Relaxed point defects in SrBi2Ta2O9 (Cmc21)

Each is one defect in a periodic cell, named by the atoms that it adds and removes. Nearby atoms may have rearranged, and its site needn't be the most stable one. Unless it was free, the lattice is the bulk crystal's, which may come from another functional.

O in place of one Sr atom (Bi16O73Sr7Ta16, charge -4), loosely relaxed in r2SCAN:
112
Lattice="0 0 -11.1166 0 11.1051 -5.5583 12.5642 -2.7763 0" pbc="T T T"
O 11.524 8.443 -15.553
O 9.274 8.283 -15.434
O 1.742 8.401 -15.386
O 6.27 8.435 -15.083
O 8.641 4.576 -14.157
Ta 10.491 4.173 -14.052
O 0.018 6.726 -14.103
O 3.974 7.298 -14.116
Ta 2.117 6.952 -14.017
Sr 0.086 9.741 -13.96
Bi 7.547 6.807 -13.586
Bi 5.009 3.992 -13.505
Bi 5.014 9.581 -13.482
O 10.468 2.734 -12.762
O 2.112 5.429 -12.82
O 10.456 8.225 -12.814
O 1.681 2.727 -12.642
O 10.89 5.502 -12.63
O 1.743 8.238 -12.593
O 6.286 5.457 -12.366
O 6.296 2.699 -12.323
O 6.315 8.259 -12.35
O 8.632 1.077 -11.351
O 3.915 3.767 -11.38
O 0.004 4.462 -11.335
O 8.635 6.568 -11.32
Ta 10.476 6.949 -11.266
O 3.97 9.336 -11.309
O 0.035 9.988 -11.342
Ta 10.499 1.361 -11.228
Ta 2.041 4.106 -11.24
Sr 0.002 6.945 -11.208
Ta 2.117 9.739 -11.225
Bi 7.543 4.354 -10.776
Bi 5.032 1.537 -10.725
Bi 5.053 7.117 -10.729
Bi 7.638 -1.284 -10.586
O 2.115 5.673 -10.065
O 2.094 0.058 -9.952
O 10.492 2.862 -9.984
O 10.464 8.409 -9.988
O 10.907 5.619 -9.868
O 10.82 0.056 -9.849
O 1.735 2.897 -9.778
O 1.7 8.413 -9.827
O 6.295 2.891 -9.576
O 6.278 5.632 -9.575
O 6.305 8.45 -9.569
O 6.247 0.113 -9.488
Ta 10.507 -1.557 -8.713
O 3.942 1.774 -8.582
O 8.622 4.554 -8.6
O 3.984 7.264 -8.622
O 8.616 -0.872 -8.548
Ta 2.052 1.401 -8.487
O 0.022 6.681 -8.52
Ta 2.123 6.926 -8.479
Sr 12.524 1.331 -8.429
Ta 10.486 4.222 -8.432
Sr 12.551 6.954 -8.415
O 0.062 1.288 -8.215
Bi 7.588 1.178 -7.958
Bi 5.036 3.965 -7.987
Bi 7.638 6.733 -7.903
Bi 5.031 9.557 -7.907
O 2.17 5.394 -7.274
O 2.2 -0.135 -7.232
O 10.434 2.704 -7.211
O 10.41 8.249 -7.184
O 10.766 -0.06 -7.099
O 10.823 5.507 -7.081
O 1.838 8.177 -7.062
O 1.856 2.699 -7.001
O 6.28 -0.088 -6.756
O 6.277 2.68 -6.774
O 6.287 5.441 -6.806
O 6.312 8.21 -6.764
O 8.662 6.425 -5.896
O 0.073 9.692 -5.94
Ta 10.467 1.311 -5.755
O 0.018 4.402 -5.818
O 3.94 9.336 -5.787
Sr 12.546 -1.355 -5.69
O 8.592 1.062 -5.732
O 3.995 3.853 -5.684
Ta 2.128 4.154 -5.684
Sr 12.548 4.217 -5.668
Ta 2.031 9.745 -5.696
Ta 10.514 7.14 -5.533
Bi 7.559 -1.21 -5.157
Bi 5.031 1.608 -5.156
Bi 7.593 4.384 -5.217
Bi 5.004 7.152 -5.206
O 2.145 0.127 -4.454
O 2.102 5.691 -4.47
O 10.506 2.879 -4.44
O 10.88 0.062 -4.309
O 1.687 2.871 -4.272
O 10.882 5.683 -4.274
O 6.275 0.107 -4.001
O 6.306 2.887 -3.966
O 6.308 5.698 -4.046
O 0.001 1.127 -3.064
O 8.651 -1.015 -3.029
O 3.913 1.803 -2.995
Ta 10.52 -1.36 -2.857
Ta 2.049 1.416 -2.859
Sr 12.55 1.415 -2.88
Bi 7.539 1.214 -2.385
O 2.18 -0.15 -1.719
O 10.836 0.016 -1.575
O 6.218 -0.039 -1.244

O in place of one Sr atom (Bi16O73Sr7Ta16, charge -1, atomic moments summing to 0.8 μB), loosely relaxed in r2SCAN:
112
Lattice="0 0 -11.1166 0 11.1051 -5.5583 12.5642 -2.7763 0" pbc="T T T"
O 12.139 8.242 -16.472
O 1.712 8.406 -15.459
O 9.93 8.382 -15.4
O 6.359 8.395 -15.099
O 8.64 4.575 -14.17
O 0.009 6.748 -14.107
O 3.961 7.332 -14.135
Ta 10.489 4.194 -14.026
Ta 2.116 6.958 -14.023
Sr 0.045 9.719 -13.935
Bi 4.975 3.956 -13.504
Bi 7.547 6.732 -13.549
Bi 5.056 9.54 -13.517
O 10.451 2.749 -12.76
O 1.696 2.788 -12.671
O 2.119 5.522 -12.728
O 10.422 8.273 -12.715
O 10.87 5.535 -12.644
O 1.721 8.306 -12.645
O 6.277 2.674 -12.323
O 6.251 5.446 -12.341
O 6.312 8.224 -12.34
O 8.642 1.048 -11.355
O 12.556 1.707 -11.335
O 3.904 3.763 -11.331
O 8.598 6.534 -11.324
O 12.562 7.172 -11.281
O 3.971 9.353 -11.335
Ta 10.527 1.346 -11.221
Ta 2.03 4.116 -11.229
Sr 0.002 6.971 -11.212
Ta 10.437 6.955 -11.238
Ta 2.122 9.738 -11.235
Bi 7.528 4.32 -10.762
Bi 5.033 7.111 -10.786
Bi 7.571 -1.193 -10.691
Bi 5.006 1.578 -10.714
O 10.501 2.859 -9.953
O 10.447 8.407 -9.958
O 2.19 -0.002 -9.903
O 2.066 5.63 -9.942
O 1.712 8.375 -9.859
O 10.829 0.065 -9.822
O 1.666 2.857 -9.819
O 10.853 5.604 -9.849
O 6.26 2.888 -9.552
O 6.251 5.644 -9.587
O 6.338 8.403 -9.575
O 6.267 0.111 -9.529
O 3.89 1.792 -8.567
O 8.594 4.517 -8.583
O 3.966 7.306 -8.583
Ta 10.446 -1.377 -8.492
O 8.591 -0.846 -8.451
Ta 2.017 1.407 -8.516
O 0 6.764 -8.45
Sr 12.558 6.919 -8.521
Ta 2.122 6.958 -8.46
O 12.503 -1.662 -8.441
Sr 12.537 1.419 -8.437
Ta 10.45 4.197 -8.444
Bi 4.966 3.955 -7.95
Bi 7.505 6.738 -8.041
Bi 5.141 9.569 -8.042
Bi 7.561 1.21 -7.95
O 2.089 -0.043 -7.153
O 10.43 2.699 -7.192
O 2.128 5.496 -7.168
O 10.32 8.2 -7.217
O 10.843 -0.037 -7.05
O 1.669 2.736 -7.082
O 10.775 5.534 -7.038
O 1.781 8.333 -7.049
O 6.274 -0.085 -6.756
O 6.238 5.449 -6.797
O 6.343 8.225 -6.812
O 6.243 2.685 -6.749
O 0.138 9.937 -5.92
O 12.558 1.662 -5.766
O 3.923 3.751 -5.765
Sr 12.548 -1.403 -5.678
O 8.605 1.024 -5.728
Ta 10.472 1.369 -5.678
Ta 2.069 4.131 -5.675
O 8.481 6.533 -5.744
Sr 0.006 6.954 -5.683
Ta 10.251 6.99 -5.65
O 4.158 9.378 -5.669
Ta 2.36 9.714 -5.673
Bi 7.595 -1.176 -5.191
Bi 4.982 1.549 -5.154
Bi 7.484 4.262 -5.208
Bi 5.102 7.091 -5.215
O 2.122 0.055 -4.371
O 10.485 2.9 -4.432
O 2.098 5.616 -4.392
O 10.893 0.062 -4.286
O 1.66 2.812 -4.302
O 10.937 5.727 -4.323
O 6.262 0.054 -3.971
O 6.264 2.85 -3.984
O 6.256 5.613 -4.01
O 8.654 -0.962 -3.026
O 0.002 1.094 -3.014
O 3.904 1.802 -3.023
Sr 0.002 4.198 -2.875
Ta 10.509 -1.368 -2.844
Ta 2.04 1.397 -2.832
Bi 7.593 1.214 -2.364
O 2.272 -0.093 -1.607
O 10.857 -0.004 -1.544
O 6.32 -0.101 -1.222

O in place of one Sr atom (Bi16O73Sr7Ta16, charge -3, atomic moments summing to 0.9 μB), loosely relaxed in r2SCAN:
112
Lattice="0 0 -11.1166 0 11.1051 -5.5583 12.5642 -2.7763 0" pbc="T T T"
O 11.381 8.472 -15.567
O 9.399 8.291 -15.491
O 1.731 8.397 -15.392
O 6.293 8.445 -15.094
O 8.637 4.564 -14.145
O 0.016 6.72 -14.096
O 3.975 7.31 -14.118
Ta 10.486 4.177 -14.036
Ta 2.118 6.955 -14.016
Sr 0.067 9.74 -13.962
Bi 7.543 6.779 -13.555
Bi 5.002 3.979 -13.507
Bi 5.031 9.572 -13.49
O 10.462 2.724 -12.763
O 2.121 5.441 -12.805
O 10.441 8.222 -12.817
O 1.689 2.735 -12.646
O 10.888 5.504 -12.633
O 1.736 8.251 -12.605
O 6.282 5.45 -12.357
O 6.29 2.685 -12.326
O 6.315 8.246 -12.343
O 3.923 3.76 -11.372
O 8.639 1.042 -11.343
O 0.007 4.463 -11.329
O 8.634 6.557 -11.328
Ta 10.477 6.952 -11.256
O 3.971 9.336 -11.319
O 0.026 9.984 -11.342
Ta 10.51 1.355 -11.233
Ta 2.047 4.109 -11.239
Sr 0.01 6.95 -11.212
Ta 2.12 9.739 -11.229
Bi 7.541 4.344 -10.764
Bi 7.588 -1.203 -10.655
Bi 5.017 1.562 -10.721
Bi 5.047 7.121 -10.732
O 10.486 2.871 -9.993
O 2.123 5.668 -10.049
O 10.456 8.424 -10.004
O 2.096 0.057 -9.947
O 10.902 5.623 -9.863
O 10.829 0.079 -9.829
O 1.74 2.893 -9.784
O 1.704 8.408 -9.836
O 6.284 2.897 -9.568
O 6.276 5.637 -9.573
O 6.304 8.448 -9.565
O 6.255 0.126 -9.504
Ta 10.487 -1.454 -8.605
O 3.944 1.771 -8.579
O 8.629 4.551 -8.596
O 3.983 7.29 -8.605
O 8.623 -0.866 -8.52
Ta 2.06 1.404 -8.488
Ta 10.489 4.202 -8.452
O 0.023 6.682 -8.528
Ta 2.124 6.933 -8.477
Sr 12.55 1.348 -8.428
Sr 0.005 9.727 -8.417
O 0.052 1.261 -8.257
Bi 5.024 3.976 -7.973
Bi 7.575 1.2 -7.944
Bi 7.613 6.734 -7.933
Bi 5.036 9.546 -7.919
O 2.168 5.412 -7.26
O 2.184 -0.121 -7.223
O 10.44 2.693 -7.218
O 10.415 8.223 -7.22
O 10.792 -0.071 -7.09
O 10.851 5.494 -7.082
O 1.808 8.198 -7.068
O 1.827 2.709 -7.016
O 6.281 -0.087 -6.754
O 6.273 2.685 -6.766
O 6.282 5.443 -6.804
O 6.323 8.219 -6.763
O 8.675 6.394 -5.922
O 0.054 9.733 -5.903
O 0.015 4.406 -5.813
O 3.938 9.339 -5.783
O 8.605 1.054 -5.744
Ta 10.476 1.34 -5.726
Sr 0.002 1.415 -5.686
O 3.991 3.836 -5.701
Ta 2.127 4.153 -5.681
Sr 0.002 6.978 -5.666
Ta 2.044 9.743 -5.693
Ta 10.508 7.043 -5.622
Bi 7.558 -1.208 -5.154
Bi 5.019 1.594 -5.152
Bi 7.566 4.356 -5.217
Bi 5.018 7.151 -5.192
O 2.102 5.682 -4.459
O 2.143 0.118 -4.447
O 10.5 2.873 -4.438
O 10.886 0.064 -4.31
O 1.693 2.865 -4.278
O 10.88 5.664 -4.28
O 6.276 0.108 -3.989
O 6.299 2.879 -3.968
O 6.307 5.689 -4.04
O 0.004 1.129 -3.068
O 8.656 -1.002 -3.028
O 3.916 1.797 -2.998
Ta 10.523 -1.362 -2.861
Ta 2.048 1.413 -2.855
Sr 12.562 1.412 -2.875
Bi 7.543 1.214 -2.391
O 2.172 -0.146 -1.71
O 10.847 0.005 -1.567
O 6.255 -0.071 -1.226

O in place of one Sr atom (Bi16O73Sr7Ta16, charge +1, atomic moments summing to 0.9 μB), relaxed in r2SCAN:
112
Lattice="0 0 -11.1166 0 11.1051 -5.5583 12.5642 -2.7763 0" pbc="T T T"
O 1.666 8.444 -15.455
O 10.057 8.368 -15.44
O 6.327 8.379 -15.176
O 3.94 7.32 -14.184
O 8.626 4.536 -14.136
O 0.006 6.754 -14.138
Ta 10.478 4.172 -14.018
Ta 2.092 6.95 -14.023
Sr 0.004 9.624 -13.907
Bi 7.548 6.734 -13.565
Bi 5.043 9.543 -13.563
Bi 4.973 3.961 -13.538
O 10.706 8.313 -12.759
O 10.531 2.742 -12.729
O 2.063 5.521 -12.724
O 1.713 2.789 -12.636
O 10.849 5.517 -12.638
O 1.727 8.291 -12.639
O 6.279 8.209 -12.375
O 6.329 2.708 -12.347
O 6.254 5.464 -12.338
O 8.621 1.111 -11.451
O 3.952 3.855 -11.41
O 8.623 6.659 -11.425
O 3.947 9.429 -11.423
Ta 10.485 1.354 -11.213
Ta 2.091 4.132 -11.21
O 0.001 4.412 -11.175
Sr 0.003 6.952 -11.195
Ta 10.471 6.967 -11.224
Ta 2.098 9.743 -11.224
O 0.004 9.896 -11.217
Bi 7.447 -1.293 -10.903
Bi 5.136 1.518 -10.861
Bi 5.052 7.059 -10.857
Bi 7.526 4.283 -10.793
O 12.553 -1.985 -10.608
O 2.488 0.039 -9.883
O 10.437 2.887 -9.938
O 2.13 5.662 -9.934
O 10.43 8.42 -9.946
O 10.615 0.079 -9.753
O 1.929 2.855 -9.753
O 10.81 5.63 -9.844
O 1.759 8.403 -9.843
O 6.29 0.064 -9.607
O 6.314 2.855 -9.581
O 6.266 5.636 -9.616
O 6.295 8.374 -9.613
O 12.558 -1.812 -9.25
Ta 10.225 -1.359 -8.457
Ta 2.333 1.417 -8.466
O 12.559 3.99 -8.52
Sr 0 4.186 -8.488
O 8.614 4.585 -8.496
O 3.95 7.368 -8.453
Sr 0.001 9.741 -8.469
Ta 10.469 4.199 -8.443
Ta 2.106 6.979 -8.44
O 8.453 -1.089 -8.201
O 4.113 1.687 -8.248
Bi 7.518 6.722 -8.084
Bi 5.055 9.5 -8.12
Bi 7.508 1.221 -7.962
Bi 5.017 3.99 -7.948
O 1.871 -0.016 -7.199
O 10.474 2.722 -7.172
O 2.074 5.499 -7.173
O 10.398 8.228 -7.155
O 10.96 -0.094 -7.114
O 1.606 2.68 -7.116
O 10.911 5.591 -7.022
O 1.643 8.367 -7.021
O 6.238 -0.076 -6.764
O 6.312 2.703 -6.751
O 6.247 5.471 -6.814
O 6.354 8.304 -6.821
O 3.914 3.76 -5.859
O 8.646 0.96 -5.827
O 12.562 1.618 -5.755
O 8.471 6.529 -5.773
O 4.091 9.318 -5.774
Ta 10.504 1.348 -5.688
Ta 2.06 4.124 -5.689
Sr -0.001 6.911 -5.671
Ta 10.233 6.95 -5.653
Ta 2.328 9.726 -5.656
Sr 0.002 1.351 -5.608
O 12.557 7.781 -5.346
Bi 7.572 -1.204 -5.236
Bi 4.998 1.511 -5.18
Bi 7.495 4.242 -5.205
Bi 5.06 7.04 -5.218
O 2.135 0.086 -4.385
O 10.455 2.837 -4.413
O 2.104 5.608 -4.412
O 10.867 0.05 -4.287
O 1.706 2.821 -4.289
O 10.894 5.669 -4.334
O 6.271 0.04 -4.01
O 6.277 2.823 -4.006
O 6.239 5.584 -4.021
O 12.56 -1.632 -3.018
O 8.641 -0.965 -2.973
O 3.925 1.773 -2.961
Ta 10.51 -1.36 -2.821
Ta 2.057 1.415 -2.817
Sr 0.004 4.181 -2.847
Bi 7.622 1.196 -2.445
O 2.139 -0.104 -1.596
O 10.86 0.006 -1.516
O 6.256 -0.039 -1.24

O in place of one Ta atom (Bi16O73Sr8Ta15, charge +1), loosely relaxed in r2SCAN:
112
Lattice="0 0 -11.1166 0 11.1051 -5.5583 12.5642 -2.7763 0" pbc="T T T"
O 10.162 8.358 -15.52
O 1.767 8.479 -15.36
O 6.282 8.406 -15.082
O 12.555 3.945 -14.145
O 8.605 4.503 -14.073
Ta 2.101 6.986 -14.078
O 3.961 7.334 -14.072
Ta 10.491 4.165 -14.016
Sr 0.045 9.736 -13.962
Bi 5.05 3.949 -13.515
Bi 5.004 9.532 -13.524
Bi 7.54 6.764 -13.449
O 10.579 2.718 -12.699
O 2.095 5.524 -12.672
O 10.22 8.224 -12.688
O 10.841 5.513 -12.64
O 1.643 8.208 -12.581
O 6.364 2.695 -12.315
O 6.254 5.438 -12.292
O 6.279 8.233 -12.314
O 8.582 1.048 -11.376
O 3.935 3.693 -11.412
Ta 2.113 4.169 -11.366
O 8.556 6.437 -11.26
O 12.462 7.19 -11.253
O 3.971 9.235 -11.288
Ta 2.109 9.686 -11.298
Sr 12.486 -1.373 -11.247
Ta 10.423 1.354 -11.222
Sr 12.495 4.116 -11.236
Ta 10.453 6.918 -11.22
O 0.071 4.293 -11.131
Bi 5.08 1.536 -10.828
Bi 7.547 4.367 -10.756
Bi 7.547 -1.255 -10.658
Bi 4.933 7.196 -10.74
O 10.719 0.016 -9.868
O 2.692 0.642 -9.911
O 1.632 2.648 -9.869
O 10.403 2.824 -9.941
O 2.204 5.473 -9.859
O 10.833 5.546 -9.86
O 1.576 8.273 -9.854
O 10.349 8.323 -9.882
O 6.224 0.081 -9.529
O 6.382 2.817 -9.51
O 6.297 8.351 -9.538
O 6.08 5.449 -9.42
O 2.37 1.648 -9.13
O 4.095 2.443 -8.751
O 12.28 -1.748 -8.607
Ta 2.044 6.893 -8.564
Sr 12.516 6.995 -8.563
O 8.474 -0.982 -8.534
Sr 12.533 1.308 -8.478
O 12.526 3.845 -8.55
O 8.607 4.58 -8.525
O 3.883 7.368 -8.541
Ta 10.433 -1.446 -8.436
Ta 10.459 4.174 -8.442
Bi 7.646 1.074 -7.957
Bi 7.561 6.782 -7.951
Bi 5.31 3.956 -7.922
Bi 5.029 9.523 -7.935
O 2.04 -0.191 -7.077
O 10.822 -0.06 -7.081
O 10.421 2.704 -7.145
O 1.619 2.947 -7.095
O 10.945 5.527 -7.082
O 10.588 8.279 -7.141
O 1.591 8.364 -7.115
O 1.975 5.701 -7.027
O 6.288 5.448 -6.76
O 6.243 -0.091 -6.731
O 6.404 2.645 -6.713
O 6.283 8.198 -6.745
O 4.045 4.035 -6.128
Sr 0.208 1.373 -5.898
O 8.614 6.539 -5.902
O 8.602 0.925 -5.768
Ta 2.131 4.145 -5.827
O 3.902 9.4 -5.781
Ta 2.022 9.622 -5.84
Ta 10.466 1.348 -5.682
Sr 12.542 4.101 -5.679
Ta 10.441 6.935 -5.672
O 12.524 1.627 -5.63
O 0.045 10.057 -5.5
Bi 7.557 -1.265 -5.185
Bi 5.107 1.459 -5.187
Bi 7.621 4.281 -5.058
Bi 5.026 7.074 -5.138
O 1.899 2.809 -4.353
O 10.369 2.809 -4.366
O 2.118 -0.06 -4.269
O 10.833 0.001 -4.312
O 2.116 5.622 -4.313
O 10.821 5.578 -4.315
O 6.266 0.034 -4.004
O 6.314 2.831 -3.986
O 6.294 5.633 -3.983
O 0.013 1.201 -3.059
O 8.614 -1.025 -2.964
Ta 2.119 1.399 -2.953
Sr 0.02 4.154 -2.995
Ta 10.489 -1.368 -2.926
O 3.985 1.692 -2.912
Bi 7.586 1.146 -2.397
O 1.662 2.772 -1.574
O 10.867 -0.014 -1.536
O 2.02 0.051 -1.473
O 6.261 -0.083 -1.208

O in place of one Ta atom (Bi16O73Sr8Ta15, charge -1), loosely relaxed in r2SCAN:
112
Lattice="0 0 -11.1166 0 11.1051 -5.5583 12.5642 -2.7763 0" pbc="T T T"
O 10.27 8.435 -15.595
O 1.67 8.351 -15.422
O 6.305 8.45 -15.099
O 8.653 4.534 -14.165
O 0.013 6.678 -14.109
O 3.951 7.347 -14.109
Ta 10.52 4.18 -14.018
Ta 2.09 6.988 -13.989
Sr 0.151 9.843 -14.001
Bi 5.019 4.043 -13.541
Bi 7.573 6.764 -13.484
Bi 5.024 9.532 -13.517
O 2.1 5.418 -12.884
O 10.452 2.649 -12.816
O 10.205 8.153 -12.784
O 1.687 2.69 -12.622
O 10.876 5.463 -12.614
O 1.689 8.215 -12.573
O 6.278 2.673 -12.355
O 6.298 5.436 -12.338
O 6.305 8.239 -12.33
O 8.605 1.007 -11.384
O 3.995 3.808 -11.441
O 12.552 1.643 -11.316
O 8.603 6.422 -11.269
O 12.483 7.184 -11.303
O 3.97 9.273 -11.288
Ta 10.473 1.36 -11.232
Sr 12.557 4.143 -11.191
Ta 2.143 4.163 -11.23
Ta 10.473 6.918 -11.22
Ta 2.13 9.723 -11.226
Sr 0.166 1.417 -10.982
Bi 5.028 1.545 -10.934
Bi 7.579 -1.178 -10.692
Bi 7.548 4.359 -10.711
Bi 5.003 7.143 -10.718
O 2.196 5.756 -10.112
O 2.11 -0.005 -10.047
O 10.401 2.884 -10.027
O 10.397 8.435 -10.021
O 1.76 2.998 -9.853
O 10.784 0.083 -9.828
O 10.869 5.596 -9.814
O 1.608 8.388 -9.815
O 6.208 0.139 -9.587
O 6.318 8.419 -9.56
O 6.181 2.822 -9.536
O 6.242 5.605 -9.499
O 8.489 -0.913 -8.63
O 0.005 6.576 -8.562
O 3.939 7.369 -8.576
O 12.279 -1.632 -8.485
Ta 10.473 4.145 -8.451
O 8.618 4.521 -8.539
Ta 2.073 6.946 -8.485
Ta 10.398 -1.438 -8.426
Sr 0.007 4.042 -8.44
Sr 0.003 9.727 -8.412
Bi 7.489 1.222 -8.047
Bi 5.095 4.123 -7.963
Bi 5.006 9.522 -7.958
O 2.529 1.71 -7.944
Bi 7.602 6.798 -7.937
O 3.797 1.821 -7.802
O 2.196 5.354 -7.303
O 10.393 8.172 -7.286
O 10.458 2.626 -7.222
O 2.008 -0.229 -7.128
O 1.8 2.561 -7.118
O 10.896 5.436 -7.062
O 1.642 8.18 -7.077
O 10.703 -0.113 -7.004
O 6.249 -0.055 -6.787
O 6.271 2.712 -6.792
O 6.283 5.498 -6.772
O 6.318 8.238 -6.79
O 0.114 4.285 -5.878
O 8.635 6.491 -5.85
O 12.515 7.227 -5.781
O 3.985 9.287 -5.812
O 8.571 1.078 -5.658
Ta 10.403 1.349 -5.676
Sr 0.028 1.364 -5.714
O 3.996 3.816 -5.729
Sr 12.553 4.127 -5.66
Ta 10.502 6.949 -5.678
Ta 2.129 9.723 -5.658
Ta 2.149 4.238 -5.639
Bi 7.529 -1.188 -5.182
Bi 5.044 1.632 -5.198
Bi 7.603 4.361 -5.157
Bi 5.05 7.154 -5.179
O 10.548 2.871 -4.465
O 2.143 5.694 -4.483
O 2.121 0.084 -4.408
O 10.899 0.072 -4.278
O 1.744 2.832 -4.325
O 10.891 5.639 -4.284
O 6.248 0.099 -4.005
O 6.325 2.886 -3.983
O 6.322 5.679 -3.996
O 12.562 -1.644 -3.019
O 8.634 -0.96 -3.014
O 3.95 1.786 -2.985
Ta 10.495 -1.38 -2.89
Ta 2.101 1.395 -2.891
Sr 0.006 4.15 -2.849
Bi 7.561 1.206 -2.448
O 2.138 -0.146 -1.704
O 10.895 -0.115 -1.476
O 6.206 -0.008 -1.214

O in place of one Ta atom (Bi16O73Sr8Ta15, charge -3), loosely relaxed in r2SCAN:
112
Lattice="0 0 -11.1166 0 11.1051 -5.5583 12.5642 -2.7763 0" pbc="T T T"
O 10.194 8.46 -15.603
O 6.287 8.457 -15.156
O 2.424 10.567 -15.028
O 8.601 4.614 -14.159
O 3.941 7.337 -14.171
O 12.504 3.952 -14.039
Ta 10.473 4.207 -14.011
Ta 2.1 6.949 -14.025
Sr 0.165 9.82 -13.945
Bi 5.016 9.618 -13.591
Bi 5.034 3.964 -13.531
Bi 7.554 6.782 -13.496
O 10.33 2.681 -12.826
O 10.253 8.2 -12.764
O 1.671 2.841 -12.682
O 2.08 5.605 -12.658
O 10.814 5.49 -12.593
O 1.72 8.324 -12.617
O 6.352 2.705 -12.36
O 6.285 8.247 -12.359
O 6.271 5.459 -12.337
O 8.601 1.004 -11.386
O 12.472 1.734 -11.384
O 3.983 3.76 -11.362
O 8.574 6.499 -11.282
O 4.004 9.312 -11.266
Ta 10.483 1.416 -11.231
Ta 2.129 4.146 -11.228
Ta 10.45 6.948 -11.217
Sr 0.001 6.975 -11.227
O 12.465 7.163 -11.237
Ta 2.149 9.72 -11.215
Sr 0.058 1.468 -11.107
Bi 5.021 1.497 -10.804
Bi 7.517 4.338 -10.756
Bi 5.025 7.174 -10.788
Bi 7.63 -1.204 -10.728
O 10.368 2.928 -10.022
O 10.399 8.436 -9.978
O 1.56 2.992 -9.95
O 2.158 5.645 -9.913
O 10.782 0.128 -9.821
O 10.812 5.612 -9.802
O 1.571 8.324 -9.821
O 6.31 0.094 -9.609
O 6.236 2.848 -9.559
O 6.34 8.404 -9.585
O 6.22 5.601 -9.524
O 2.707 0.943 -9.356
O 4.005 1.139 -8.762
O 12.293 -1.71 -8.619
O 8.527 -0.938 -8.594
O 3.924 7.378 -8.569
O 12.53 3.836 -8.497
O 8.597 4.528 -8.498
Ta 2.078 6.96 -8.49
Sr 12.519 6.978 -8.486
Ta 10.443 -1.399 -8.429
Sr 0.066 4.061 -8.41
Ta 10.466 4.169 -8.435
Bi 7.574 1.193 -8.006
Bi 5.06 4.043 -7.995
Bi 7.583 6.741 -7.991
Bi 5.071 9.53 -8.014
O 10.394 2.634 -7.231
O 10.442 8.198 -7.247
O 1.612 8.384 -7.116
O 10.82 -0.095 -7.023
O 1.685 2.936 -7.021
O 10.906 5.474 -7.042
O 2.13 5.658 -7.023
O 6.269 -0.076 -6.814
O 1.998 -0.002 -6.797
O 6.248 2.649 -6.825
O 6.273 5.433 -6.815
O 6.316 8.191 -6.824
O 3.942 9.272 -5.911
O 8.6 0.989 -5.769
Sr 0.189 1.386 -5.85
O 8.628 6.489 -5.845
Ta 10.478 1.387 -5.663
O 12.492 1.661 -5.674
O 4.03 3.853 -5.68
Ta 2.159 4.118 -5.72
Sr 0.013 6.906 -5.659
Ta 10.475 6.967 -5.66
O 12.554 7.288 -5.651
Ta 2.102 9.658 -5.726
Bi 7.564 -1.17 -5.225
Bi 5.028 1.594 -5.221
Bi 7.582 4.357 -5.157
Bi 5.044 7.121 -5.212
O 10.379 2.924 -4.458
O 1.642 8.308 -4.353
O 10.853 0.078 -4.252
O 1.741 2.753 -4.295
O 1.999 5.569 -4.269
O 10.877 5.667 -4.268
O 2.125 -0.133 -4.06
O 6.278 0.101 -4.042
O 6.305 2.872 -4.015
O 6.3 5.684 -4.017
O 8.623 -0.994 -2.997
Ta 10.489 -1.357 -2.893
O 0.003 1.148 -2.932
Ta 2.094 1.416 -2.868
O 3.954 1.771 -2.938
Sr 0.029 4.2 -2.91
Bi 7.596 1.199 -2.402
O 10.861 -0.081 -1.474
O 6.299 -0.111 -1.256
O 2.121 0.173 -1.255
